Relaxed point defects in NaS (P-62m)

Each is one defect in a periodic cell, named by the atoms that it adds and removes. Nearby atoms may have rearranged, and its site needn't be the most stable one. Unless it was free, the lattice is the bulk crystal's, which may come from another functional.

One Na vacancy (Na35S36, charge -1), loosely relaxed in r2SCAN+rVV10:
71
Lattice="0 0 10.6717 11.3108 6.5303 0 0 13.0605 0" pbc="T T T"
Na 5.123 4.195 0.022
Na 8.64 6.534 0.004
Na 5.117 8.864 0.023
Na 8.887 15.385 0
Na 1.394 2.244 0.117
Na 1.395 10.823 0.11
Na 4.751 13.061 0.123
S 0.002 0 1.054
S 3.782 6.53 1.056
S 7.537 13.064 1.067
S 3.821 2.244 1.608
S 0.002 4.363 1.593
S 0.004 8.702 1.599
S 7.574 8.697 1.594
S 3.822 10.814 1.598
S 7.571 17.426 1.597
Na 2.612 4.509 2.664
Na 6.119 6.532 2.667
Na 10.188 8.533 2.655
Na 2.617 8.558 2.663
Na 6.379 11.029 2.658
Na 9.883 13.065 2.671
Na 6.374 15.101 2.671
Na 10.184 17.597 2.653
S 3.823 2.254 3.74
S 0.005 4.366 3.736
S 0.01 8.712 3.739
S 7.573 8.705 3.732
S 3.824 10.824 3.723
S 7.573 17.428 3.736
S 3.781 6.536 4.277
S 11.288 6.54 4.277
S 7.536 13.064 4.271
Na 1.393 2.239 5.215
Na 1.396 10.848 5.202
Na 4.749 13.053 5.211
Na 5.118 4.198 5.315
Na 1.089 6.533 5.345
Na 8.635 6.536 5.328
Na 5.128 8.867 5.317
Na 8.887 10.742 5.329
Na 8.889 15.386 5.332
S 3.773 6.532 6.403
S 11.253 6.532 6.404
S 7.537 13.064 6.394
S 7.519 4.34 6.93
S 0.003 4.351 6.925
S 0.002 8.709 6.933
S 7.522 8.723 6.928
S 3.752 10.9 6.925
S 3.753 15.218 6.932
Na 2.592 4.481 7.998
Na 6.116 6.533 8.003
Na 2.593 8.585 7.996
Na 10.141 8.567 7.994
Na 6.335 11.064 7.995
Na 2.276 13.063 8.004
Na 9.886 13.062 8.007
Na 6.338 15.063 8.006
Na 10.14 17.559 7.994
S 7.523 4.342 9.074
S 0.005 4.355 9.074
S 0.006 8.718 9.078
S 7.521 8.728 9.073
S 3.753 10.907 9.071
S 3.753 15.224 9.082
S 3.771 6.534 9.602
S 11.242 6.535 9.594
S 7.534 13.063 9.615
Na 1.089 6.532 10.66
Na 8.886 10.742 10.667

One interstitial S atom (Na36S37, charge -2, atomic moments summing to 1.3 μB), relaxed in r2SCAN+rVV10:
73
Lattice="0 0 10.6717 11.3108 6.5303 0 0 13.0605 0" pbc="T T T"
Na 1.311 2.311 0.022
Na 1.074 6.527 0.029
Na 1.311 10.745 0.032
S 7.713 13.066 1.035
S 3.762 6.528 1.061
S 0.034 13.059 1.07
S 7.58 4.414 1.284
S 7.586 8.648 1.292
S 3.735 2.194 1.598
S 0.007 4.334 1.595
S 0.001 8.71 1.599
S 3.728 10.851 1.603
Na 2.598 4.516 2.658
Na 6.363 6.536 2.658
Na 2.591 8.529 2.673
Na 9.968 8.549 2.664
Na 6.266 10.453 2.658
S 6.483 13.049 2.683
Na 9.935 13.047 2.66
Na 2.369 13.057 2.676
Na 6.28 15.653 2.654
Na 9.966 17.565 2.661
S 3.737 2.2 3.739
S 0.012 4.336 3.732
S 0.002 8.712 3.733
S 3.731 10.851 3.742
S 7.577 4.411 4.038
S 7.584 8.647 4.032
S 3.76 6.524 4.273
S 0.029 13.058 4.269
S 7.738 13.059 4.309
Na 1.31 2.312 5.313
Na 1.075 6.53 5.302
Na 1.308 10.745 5.303
Na 5.153 4.266 5.368
Na 8.636 6.53 5.393
Na 5.168 8.786 5.363
Na 8.793 10.707 5.415
Na 5.002 13.057 5.431
Na 8.79 15.406 5.416
S 3.731 6.53 6.397
S 0.024 13.056 6.394
S 7.532 4.387 6.836
S 3.741 2.178 6.933
S 0 4.333 6.93
S 7.54 8.67 6.85
S 3.741 10.873 6.936
S 7.481 13.058 6.904
S 11.308 15.247 6.932
Na 2.596 4.498 7.998
Na 6.195 6.53 7.998
Na 10.054 8.532 8.002
Na 2.592 8.559 8.005
Na 6.34 10.829 8.001
Na 9.969 13.05 7.999
Na 2.339 13.056 8.013
Na 6.341 15.291 7.999
Na 10.039 17.58 8.001
S 3.743 2.182 9.076
S 0.002 4.333 9.07
S 3.745 10.875 9.079
S 7.479 13.059 9.102
S 11.309 15.25 9.073
S 7.532 4.389 9.166
S 7.54 8.672 9.155
S 3.728 6.529 9.609
S 0.022 13.056 9.617
Na 5.151 4.269 10.631
Na 8.639 6.531 10.608
Na 5.163 8.787 10.638
Na 8.788 10.721 10.587
Na 5.001 13.059 10.579
Na 8.79 15.404 10.584

One interstitial S atom (Na36S37, charge -4, atomic moments summing to 1.4 μB), loosely relaxed in r2SCAN+rVV10:
73
Lattice="0 0 10.6717 11.3108 6.5303 0 0 13.0605 0" pbc="T T T"
Na 1.066 6.465 0.001
Na 8.614 6.512 -0.001
Na 5.073 8.848 -0.001
Na 1.419 10.782 -0.001
Na 8.924 10.77 -0.001
Na 5.097 12.746 -0.001
S 3.088 14.459 0.008
S 3.759 6.526 1.062
S 7.606 13.062 1.064
S 11.27 19.56 1.068
S 7.547 17.398 1.308
S 3.79 10.853 1.412
S 11.252 10.947 1.466
S 0.018 8.722 1.602
S 7.541 8.693 1.605
S 3.923 2.322 1.658
Na 6.194 6.362 2.635
Na 9.967 17.545 2.645
Na 2.68 8.684 2.664
Na 6.215 10.987 2.704
Na 9.98 12.959 2.712
Na 6.467 15.221 2.716
Na 2.404 4.413 2.752
Na 10.192 8.73 2.753
Na 2.535 12.979 2.756
S 0.006 8.721 3.733
S 7.535 8.678 3.735
S 3.78 10.838 4.032
S 7.556 17.415 3.963
S 11.268 10.905 4.089
S 3.752 15.207 4.216
S 3.758 6.509 4.268
S 7.551 13.05 4.269
S 11.303 19.572 4.272
Na 1.238 2.299 5.335
Na 5.179 4.276 5.331
Na 8.625 6.486 5.335
Na 1.099 6.557 5.335
Na 5.101 8.803 5.336
Na 1.347 10.739 5.337
Na 8.822 10.734 5.335
Na 4.916 12.968 5.336
Na 8.877 15.417 5.335
S 3.764 6.512 6.4
S 7.556 13.054 6.397
S 11.307 19.575 6.404
S 3.752 15.207 6.451
S 3.781 10.84 6.643
S 11.268 10.905 6.581
S 7.556 17.415 6.707
S 0.002 8.718 6.939
S 7.53 8.675 6.939
Na 2.405 4.411 7.921
Na 10.193 8.731 7.919
Na 2.536 12.982 7.916
Na 6.46 15.222 7.949
Na 6.194 6.362 8.035
Na 2.681 8.683 8.006
Na 6.219 10.988 7.968
Na 9.979 12.96 7.957
Na 9.968 17.546 8.027
S 3.913 2.31 9.016
S 0.024 8.728 9.07
S 7.548 8.697 9.07
S 11.252 10.951 9.205
S 3.791 10.852 9.257
S 7.548 17.397 9.356
S 3.752 6.521 9.605
S 7.601 13.06 9.601
S 11.267 19.557 9.609
Na 0.696 2.407 10.668
Na 5.132 4.265 10.664
Na 8.906 15.385 10.668

One interstitial S atom (Na36S37, charge -1, atomic moments summing to 0.7 μB), loosely relaxed in r2SCAN+rVV10:
73
Lattice="0 0 10.6717 11.3108 6.5303 0 0 13.0605 0" pbc="T T T"
Na 1.334 2.302 0.012
Na 1.075 6.537 0.022
Na 5.123 8.794 0.015
Na 1.309 10.719 0.016
S 7.648 12.94 1.028
S 7.587 4.431 1.139
S 3.768 6.513 1.06
S 0.047 13.041 1.064
S 3.702 2.195 1.602
S 7.583 8.631 1.597
S 3.777 10.825 1.6
S 11.278 10.871 1.594
S 11.294 15.233 1.596
Na 2.554 4.523 2.662
Na 6.266 6.367 2.664
Na 2.582 8.529 2.664
Na 10.173 8.516 2.664
Na 6.356 10.795 2.66
Na 2.395 13.02 2.673
Na 9.901 13.068 2.655
S 6.497 13.403 2.684
Na 6.129 15.959 2.661
Na 9.917 17.534 2.663
S 3.704 2.201 3.739
S 7.589 8.639 3.736
S 3.784 10.825 3.74
S 11.285 10.874 3.734
S 11.302 15.237 3.732
S 7.584 4.434 4.187
S 3.767 6.513 4.269
S 7.683 12.948 4.313
S 0.041 13.037 4.269
Na 1.333 2.301 5.322
Na 1.071 6.53 5.308
Na 5.123 8.793 5.321
Na 1.309 10.718 5.32
Na 5.088 4.24 5.424
Na 8.696 6.567 5.375
Na 8.842 10.693 5.424
Na 4.982 13.047 5.421
Na 8.802 15.311 5.413
S 3.744 6.527 6.393
S 0.028 13.053 6.394
S 7.547 4.397 6.665
S 0 8.71 6.931
S 7.529 8.67 6.937
S 11.309 10.85 6.932
S 3.736 10.854 6.934
S 7.495 13.064 6.884
S 3.755 15.226 6.936
Na 2.592 4.491 7.999
Na 6.188 6.397 8.002
Na 2.582 8.541 8
Na 10.147 8.516 8.002
Na 6.293 10.911 8.004
Na 2.342 13.044 8.005
Na 9.985 13.062 8
Na 6.401 15.341 7.999
Na 9.984 17.547 8.002
S 3.757 2.172 9.073
S 0.005 4.325 9.072
S 0.006 8.715 9.069
S 7.537 8.677 9.069
S 3.741 10.858 9.077
S 7.496 13.07 9.12
S 7.548 4.395 9.339
S 3.744 6.53 9.608
S 0.024 13.049 9.611
Na 5.088 4.241 10.58
Na 8.696 6.566 10.629
Na 8.841 10.698 10.586
Na 4.98 13.052 10.583
Na 8.796 15.295 10.588

One interstitial S atom (Na36S37, charge -3, atomic moments summing to 2 μB), loosely relaxed in r2SCAN+rVV10:
73
Lattice="0 0 10.6717 11.3108 6.5303 0 0 13.0605 0" pbc="T T T"
Na 8.586 6.489 0
Na 1.423 10.777 0.005
S 3.054 14.462 0.016
S 3.76 6.524 1.06
S 7.605 13.054 1.065
S 11.25 19.545 1.07
S 7.54 17.39 1.393
S 3.795 10.862 1.476
S 11.262 10.945 1.512
S 3.932 2.315 1.616
S 0.021 8.729 1.601
S 7.534 8.687 1.601
Na 6.161 6.407 2.646
Na 2.659 8.644 2.667
Na 6.283 10.995 2.697
Na 9.958 13.01 2.704
Na 6.432 15.163 2.744
Na 10.013 17.548 2.657
Na 2.481 4.431 2.756
Na 10.156 8.656 2.754
Na 2.509 13.048 2.762
S 0.013 8.726 3.738
S 7.522 8.673 3.738
S 3.785 10.848 3.938
S 7.554 17.416 3.886
S 11.273 10.9 3.975
S 3.762 6.523 4.271
S 0.002 13.044 4.274
S 7.557 13.046 4.273
S 3.762 15.226 4.251
Na 1.235 2.329 5.335
Na 5.203 4.3 5.33
Na 1.089 6.541 5.34
Na 8.621 6.483 5.337
Na 5.087 8.83 5.335
Na 1.374 10.744 5.339
Na 8.856 10.722 5.334
Na 4.904 12.953 5.335
Na 8.874 15.427 5.339
S 3.762 6.519 6.401
S 0.003 13.046 6.405
S 7.558 13.047 6.398
S 3.761 15.223 6.419
S 3.786 10.847 6.734
S 11.274 10.9 6.7
S 7.552 17.416 6.787
S 0.011 8.724 6.939
S 7.519 8.673 6.934
Na 2.488 4.401 7.922
Na 10.151 8.654 7.918
Na 2.507 13.044 7.911
Na 6.428 15.16 7.926
Na 6.16 6.409 8.019
Na 2.658 8.641 7.998
Na 6.283 10.995 7.97
Na 9.957 13.012 7.972
Na 10.016 17.548 8.008
S 3.926 2.277 9.062
S 0.023 8.732 9.076
S 7.533 8.687 9.071
S 3.792 10.857 9.195
S 11.262 10.945 9.155
S 7.544 17.39 9.266
S 3.755 6.52 9.601
S 7.607 13.053 9.602
S 11.25 19.543 9.609
Na 5.15 4.262 10.649
Na 0.647 2.39 10.665
Na 1.082 6.494 10.668
Na 5.068 8.853 10.67
Na 8.909 10.745 10.668
Na 5.087 12.761 10.66
Na 8.896 15.393 10.669

Na in place of one S atom (Na37S35, charge +1), relaxed in r2SCAN+rVV10:
72
Lattice="0 0 10.6717 11.3108 6.5303 0 0 13.0605 0" pbc="T T T"
S 3.638 6.428 1.069
S 11.286 6.698 1.067
S 7.686 13.007 1.068
Na 0.038 4.312 1.291
S 3.681 2.24 1.575
S 7.536 4.354 1.565
S 7.622 8.745 1.579
S 3.766 10.884 1.574
S 11.298 15.142 1.575
Na 6.101 6.532 2.638
Na 6.37 15.084 2.635
Na 10.142 17.565 2.633
Na 2.608 8.549 2.694
Na 6.373 11.046 2.692
Na 2.328 13.058 2.694
Na 9.842 13.128 2.947
Na 2.695 4.511 2.958
Na 10.091 8.478 2.952
S 7.541 4.357 3.701
S 0.024 8.742 3.706
S 7.497 8.711 3.711
S 3.77 10.886 3.711
S 3.792 15.203 3.705
S 0.001 4.35 3.83
S 3.844 6.586 4.304
S 0.006 12.967 4.3
S 7.458 13.099 4.299
Na 5.149 4.202 5.329
Na 8.602 6.505 5.33
Na 5.124 8.869 5.31
Na 1.349 10.72 5.311
Na 4.839 13.063 5.309
Na 8.872 15.417 5.322
Na 1.303 2.37 5.36
Na 1.068 6.473 5.359
Na 8.942 10.747 5.359
S 3.735 6.499 6.415
S 11.303 6.584 6.411
S 7.589 13.041 6.41
S 3.757 2.181 6.867
S 7.54 4.352 6.911
S 0.001 8.694 6.868
S 7.549 8.714 6.874
S 3.77 10.88 6.897
S 0.002 4.354 7.255
Na 2.619 8.58 7.918
Na 6.337 11.037 7.921
Na 2.356 13.026 7.913
Na 2.658 4.49 8.029
Na 6.1 6.503 7.96
Na 10.099 8.515 8.027
Na 9.865 13.117 8.027
Na 6.405 15.089 7.954
Na 10.123 17.588 7.954
S 7.543 4.356 9.046
S 7.469 8.654 9.004
S 3.771 10.884 9.036
S 3.863 15.202 8.995
S 11.3 15.332 8.997
S 0.002 4.354 9.41
S 3.817 6.543 9.625
S 7.504 13.097 9.622
S 11.296 19.54 9.622
Na 1.564 2.019 10.41
Na 1.231 6.867 10.424
Na 8.52 10.704 10.432
Na 5.121 4.195 10.647
Na 5.089 8.851 10.647
Na 1.349 10.758 10.645
Na 4.869 13.046 10.646
Na 8.888 15.401 10.648
Na 8.61 6.53 10.651

Na in place of one S atom (Na37S35, charge -1), relaxed in r2SCAN+rVV10:
72
Lattice="0 0 10.6717 11.3108 6.5303 0 0 13.0605 0" pbc="T T T"
Na 1.125 6.729 0.011
S 0 13.021 0.923
S 7.465 13.065 0.97
S 3.724 6.463 1.082
S 7.497 4.358 1.511
S 7.536 8.676 1.549
S 3.739 10.837 1.526
S 3.765 15.222 1.49
S 11.241 15.253 1.528
Na 2.036 4.352 1.911
Na 10.316 8.972 2.072
Na 9.938 12.877 2.366
Na 10.085 17.569 2.545
Na 2.309 13.086 2.65
Na 6.329 15.113 2.598
Na 6.073 6.543 2.65
Na 2.559 8.509 2.701
Na 6.367 11.028 2.661
S 11.304 10.95 3.519
S 3.69 2.281 3.621
S 7.534 4.373 3.646
S 7.554 8.738 3.679
S 3.757 10.914 3.661
S 11.253 15.282 3.652
S 11.239 19.482 4.126
S 7.526 13.115 4.171
S 3.776 6.557 4.33
Na 0.422 2.311 5.197
Na 2.278 4.321 5.196
Na 1.328 10.686 5.245
Na 4.877 13.097 5.229
Na 5.258 4.225 5.287
Na 0.425 6.478 5.256
Na 8.649 6.584 5.253
Na 5.162 8.816 5.299
Na 9.141 10.794 5.26
Na 8.878 15.369 5.263
S 7.598 13.04 6.294
S 11.291 19.44 6.253
S 3.786 6.389 6.454
S 3.775 10.833 6.832
S 3.807 15.235 6.766
S 0.088 4.341 6.909
S 7.588 8.7 6.883
S 11.28 15.241 6.878
S 7.575 17.412 6.866
Na 2.325 13.104 7.758
Na 2.568 8.514 7.874
Na 6.384 11.033 7.858
Na 6.393 15.075 7.87
Na 10.13 17.544 7.911
Na 6.122 6.535 7.963
Na 10.113 12.693 8.317
Na 10.307 9.007 8.416
Na 2.141 4.54 8.504
S 3.792 2.271 8.895
S 7.534 4.357 8.999
S 7.538 8.726 9.014
S 3.746 10.938 8.964
S 11.271 15.213 9.005
S 7.508 13.084 9.518
S 11.278 19.569 9.467
S 3.771 6.633 9.634
Na 1.501 2.025 10.482
S 0.012 4.261 10.535
Na 5.089 4.229 10.588
Na 8.62 6.534 10.588
Na 5.11 8.893 10.614
Na 1.331 10.719 10.575
Na 8.637 10.754 10.638
Na 4.819 13.07 10.559
Na 8.843 15.379 10.59

Na in place of one S atom (Na37S35, charge -3, atomic moments summing to 1.3 μB), loosely relaxed in r2SCAN+rVV10:
72
Lattice="0 0 10.6717 11.3108 6.5303 0 0 13.0605 0" pbc="T T T"
Na 8.577 6.472 0.008
Na 5.017 8.842 0.007
Na 4.975 4.086 0.066
S 3.741 6.493 1.062
Na 1.789 13.023 1.116
S 7.496 13.076 1.069
S 11.269 15.171 1.322
S 11.261 10.931 1.515
S 3.591 15.069 1.466
S 7.461 4.307 1.615
S 7.499 8.717 1.596
S 3.691 10.901 1.645
Na 10.2 8.514 2.358
Na 10.154 17.346 2.478
Na 9.908 13.175 2.648
Na 6.081 6.51 2.699
Na 2.374 8.555 2.681
Na 6.356 11.025 2.688
Na 6.092 15.117 2.749
Na 2.64 4.254 2.767
S 0.175 12.957 3.233
Na 2.778 13.212 3.5
S 11.262 10.863 3.643
S 7.55 4.382 3.746
S 7.589 8.648 3.73
S 3.813 10.765 3.774
S 11.24 15.21 3.914
S 3.857 2.329 4.347
S 3.724 6.549 4.274
S 7.507 13.035 4.294
Na 9.186 6.495 4.996
Na 0.989 10.987 5.19
Na 1.151 2.109 5.3
Na 1.04 6.549 5.279
Na 8.902 10.704 5.314
Na 8.868 15.425 5.34
Na 5.113 8.841 5.369
Na 5.192 4.318 5.47
Na 4.932 13.137 5.615
S 3.77 6.574 6.398
S 7.558 13.067 6.417
S 0.006 0.039 6.581
S 11.283 15.267 6.666
S 3.766 2.232 6.826
S 11.3 10.909 6.84
S 7.502 8.762 6.956
S 3.728 10.954 6.979
S 7.561 17.42 6.98
Na 2.438 8.608 7.88
Na 9.928 13.154 7.897
Na 2.607 4.401 7.96
Na 6.129 6.531 7.994
Na 6.326 11.038 8.025
Na 2.154 13.204 8.111
Na 6.219 15.144 8.057
Na 10.252 17.696 8.092
Na 10.184 8.349 8.154
S 11.221 10.904 8.965
S 11.234 15.209 9.049
S 7.488 4.351 9.111
S 7.495 8.72 9.093
S 3.729 10.878 9.115
S 3.71 2.146 9.271
S 3.717 6.52 9.605
S 7.503 13.054 9.615
S 11.191 6.58 10.094
Na 1.306 2.524 10.531
Na 1.172 10.559 10.475
Na 1.028 6.561 10.58
Na 8.853 10.772 10.622
Na 8.889 15.378 10.592
Na 4.861 13.109 10.658

Na in place of one S atom (Na37S35, charge -2, atomic moments summing to 2 μB), loosely relaxed in r2SCAN+rVV10:
72
Lattice="0 0 10.6717 11.3108 6.5303 0 0 13.0605 0" pbc="T T T"
Na 5.024 4.136 0.022
Na 5.013 8.842 0.016
S 3.724 6.495 1.066
S 7.485 13.079 1.067
Na 1.65 13.044 1.208
S 11.263 15.216 1.29
S 3.557 15.076 1.413
S 11.262 10.908 1.53
S 7.48 4.338 1.598
S 7.481 8.708 1.579
S 3.635 10.938 1.647
Na 10.114 8.601 2.499
Na 9.918 13.201 2.64
Na 10.144 17.324 2.593
Na 2.639 4.308 2.734
Na 6.068 6.51 2.676
Na 2.348 8.537 2.655
Na 6.344 11.046 2.666
Na 6.12 15.108 2.712
S 0.113 13.028 3.441
Na 2.8 13.202 3.483
S 7.532 4.362 3.733
S 7.545 8.684 3.72
S 11.27 10.897 3.664
S 3.809 10.758 3.775
S 11.25 15.207 3.975
S 3.74 6.553 4.272
S 7.508 13.044 4.284
S 3.853 2.328 4.383
Na 8.927 6.496 5.146
Na 1.161 2.234 5.304
Na 1.05 6.545 5.314
Na 8.89 10.718 5.307
Na 1.162 10.82 5.251
Na 5.224 4.369 5.403
Na 5.13 8.816 5.366
Na 8.869 15.403 5.36
Na 4.952 13.046 5.563
S 3.762 6.551 6.401
S 0.035 13.076 6.449
S 7.552 13.054 6.412
S 3.776 2.219 6.683
S 11.281 15.251 6.767
S 7.545 8.703 6.937
S 11.29 10.877 6.864
S 7.574 4.393 6.95
S 3.739 10.914 6.965
Na 2.481 8.566 7.933
Na 9.903 13.129 7.924
Na 2.635 4.393 7.95
Na 6.093 6.532 8.029
Na 6.364 11.021 8.026
Na 6.227 15.145 8.021
Na 10.229 17.656 8.048
Na 10.192 8.411 8.111
Na 2.236 13.18 8.09
S 11.233 10.922 8.992
S 11.24 15.211 9.026
S 7.504 4.366 9.085
S 7.516 8.704 9.079
S 3.764 10.862 9.104
S 3.728 2.158 9.311
S 3.72 6.517 9.609
S 7.502 13.066 9.608
S 11.25 6.553 9.938
Na 1.234 10.545 10.443
Na 1.288 2.53 10.496
Na 1.01 6.561 10.593
Na 8.85 10.773 10.64
Na 4.855 13.075 10.649
Na 8.884 15.391 10.591
Na 8.606 6.484 10.659

S in place of one Na atom (Na35S37, charge +1), loosely relaxed in r2SCAN+rVV10:
72
Lattice="0 0 10.6717 11.3108 6.5303 0 0 13.0605 0" pbc="T T T"
Na 1.083 6.468 0.014
Na 8.93 10.713 0.011
Na 8.895 15.354 0.025
S 3.785 6.692 1.016
S 7.535 12.988 1.041
S 11.281 19.292 1.223
S 4.086 2.487 1.431
S 0.038 4.196 1.607
S 7.511 8.727 1.603
S 7.745 17.494 1.617
S 0.02 8.65 1.67
S 3.175 11.813 1.791
S 1.78 13.359 2.027
Na 2.653 4.527 2.621
Na 6.498 15.115 2.637
Na 6.121 6.502 2.673
Na 6.394 11.04 2.706
Na 9.889 12.978 2.678
Na 2.555 8.465 2.764
Na 10.125 8.498 2.853
Na 10.181 17.443 2.967
S 3.834 15.195 3.487
S 3.654 10.88 3.566
S 0.029 4.316 3.732
S 7.573 4.374 3.731
S 7.504 8.699 3.736
S 0.015 8.618 3.804
S 3.801 6.501 4.269
S 7.539 13.04 4.268
S 0.06 13.035 4.582
Na 1.426 2.302 5.232
Na 5.102 4.134 5.241
Na 4.807 13.075 5.228
Na 1.113 6.447 5.366
Na 8.635 6.496 5.418
Na 5.154 8.771 5.415
Na 8.906 10.727 5.35
Na 8.89 15.337 5.37
Na 1.332 10.724 5.457
S 3.79 6.522 6.381
S 7.541 13.016 6.377
S 11.172 19.495 6.696
S 3.783 15.222 6.799
S 0.033 4.302 6.933
S 7.549 8.704 6.912
S 7.528 17.367 6.913
S 0.012 8.636 6.964
S 3.771 10.854 6.999
Na 6.136 6.496 7.919
Na 6.371 15.056 7.936
Na 2.631 4.475 7.952
Na 2.592 8.501 7.994
Na 10.152 8.598 8.029
Na 6.388 11.046 7.984
Na 9.881 12.992 7.986
Na 2.331 13.059 7.961
Na 10.094 17.415 8.069
S 3.773 15.208 8.934
S 7.569 8.707 9.032
S 7.542 17.376 9.045
S 0.044 4.342 9.067
S 3.773 10.869 9.138
S 11.301 15.13 9.091
S 3.792 6.516 9.582
S 7.564 13.047 9.599
S 11.291 19.551 9.826
Na 5.212 8.762 10.487
Na 1.581 2.436 10.64
Na 5.255 4.365 10.598
Na 8.455 6.552 10.579
Na 1.295 10.513 10.56
Na 4.922 13.278 10.585

S in place of one Na atom (Na35S37, charge -1), loosely relaxed in r2SCAN+rVV10:
72
Lattice="0 0 10.6717 11.3108 6.5303 0 0 13.0605 0" pbc="T T T"
Na 1.107 6.507 0.002
Na 8.646 6.531 0
Na 5.07 8.875 0.005
Na 1.426 10.823 0.005
S 3.967 13.967 0.003
S 0.016 0.023 1.064
S 3.781 6.475 1.061
S 7.653 13.09 1.057
S 3.788 2.243 1.554
S 0.029 4.338 1.602
S 0.042 8.713 1.593
S 7.534 8.713 1.588
S 3.759 10.854 1.636
S 7.562 17.397 1.59
Na 6.344 11.109 2.538
Na 6.134 6.514 2.643
Na 10.141 8.55 2.645
Na 10.167 17.556 2.642
Na 2.624 8.524 2.65
Na 2.454 13.121 2.719
Na 9.901 13.062 2.653
Na 6.277 15.015 2.694
Na 2.629 4.405 2.768
S 0.016 8.695 3.735
S 7.541 8.708 3.728
S 11.308 10.881 3.741
S 7.567 17.391 3.727
S 3.759 10.801 3.769
S 3.782 15.181 4.24
S 3.789 6.505 4.272
S 7.559 13.026 4.271
S 11.301 19.566 4.272
Na 1.24 2.296 5.331
Na 5.2 4.241 5.328
Na 1.096 6.529 5.336
Na 8.624 6.517 5.335
Na 5.13 8.847 5.339
Na 1.357 10.722 5.338
Na 8.859 10.722 5.336
Na 4.909 12.892 5.334
Na 8.876 15.35 5.33
S 3.791 6.509 6.397
S 7.563 13.026 6.396
S 3.784 15.182 6.422
S 11.302 19.568 6.401
S -0.001 4.345 6.929
S 0.012 8.693 6.939
S 7.539 8.707 6.947
S 3.755 10.802 6.908
S 7.563 17.389 6.938
Na 2.636 4.401 7.892
Na 2.454 13.121 7.948
Na 6.133 6.516 8.029
Na 2.622 8.524 8.024
Na 10.143 8.548 8.03
Na 9.902 13.061 8.019
Na 6.276 15.016 7.968
Na 10.167 17.555 8.029
Na 6.343 11.108 8.133
S 3.762 10.853 9.044
S 3.789 2.228 9.11
S 0.035 4.341 9.068
S 0.045 8.715 9.081
S 7.539 8.715 9.087
S 7.564 17.399 9.075
S 0.014 0.017 9.609
S 3.779 6.469 9.607
S 7.649 13.089 9.61
Na 1.387 2.305 10.663
Na 5.148 4.172 10.662
Na 8.906 10.774 10.669
Na 8.909 15.371 10.668

S in place of one Na atom (Na35S37, charge -3, atomic moments summing to 1.3 μB), loosely relaxed in r2SCAN+rVV10:
72
Lattice="0 0 10.6717 11.3108 6.5303 0 0 13.0605 0" pbc="T T T"
S 3.785 6.563 1.06
S 0.013 13.038 1.058
S 7.657 13.023 1.053
S 0.038 4.332 1.385
S 0.029 8.721 1.414
S 3.753 2.192 1.63
S 7.561 8.7 1.594
S 3.811 10.791 1.576
S 7.523 17.402 1.585
Na 6.342 15.002 2.536
Na 6.11 6.536 2.649
Na 10.223 8.68 2.649
Na 10.053 13.048 2.623
Na 10.193 17.448 2.648
Na 2.461 4.521 2.655
Na 2.467 8.625 2.748
Na 6.304 11.1 2.683
Na 2.433 12.988 2.703
S 7.526 4.356 3.721
S 7.552 8.721 3.728
S 3.748 2.259 3.758
S 11.305 10.895 3.887
S 11.286 15.236 3.891
S 3.778 10.949 4.226
S 11.301 6.549 4.267
S 3.773 6.551 4.273
S 7.533 13.09 4.265
Na 1.305 2.391 5.33
Na 5.095 4.228 5.328
Na 1.014 6.531 5.328
Na 8.655 6.538 5.332
Na 5.167 8.811 5.334
Na 1.216 10.719 5.325
Na 8.934 10.802 5.325
Na 4.907 13.232 5.328
Na 8.907 15.361 5.319
S 3.778 6.56 6.397
S 11.303 6.55 6.396
S 3.776 10.947 6.437
S 7.534 13.092 6.391
S 11.281 15.239 6.747
S 11.302 10.896 6.775
S 3.744 2.258 6.897
S 7.521 4.352 6.942
S 7.552 8.719 6.939
Na 2.448 8.625 7.92
Na 2.463 4.522 8.003
Na 6.112 6.537 8.021
Na 10.225 8.677 8.019
Na 6.306 11.096 7.983
Na 2.436 12.983 7.961
Na 10.055 13.062 8.035
Na 10.198 17.436 8.027
Na 6.352 15.007 8.13
S 3.76 2.192 9.025
S 7.53 4.346 9.077
S 7.566 8.701 9.073
S 3.82 10.774 9.084
S 0.039 4.335 9.271
S 0.03 8.72 9.273
S 3.781 6.557 9.608
S 0.013 13.033 9.603
S 7.654 13.02 9.605
Na 1.378 2.3 10.661
Na 5.042 4.188 10.661
Na 1.06 6.541 10.667
Na 8.672 6.519 10.663
Na 5.141 8.843 10.67
Na 1.363 10.708 10.669
Na 8.955 10.767 10.663
S 3.907 12.115 10.659
Na 8.956 15.309 10.665
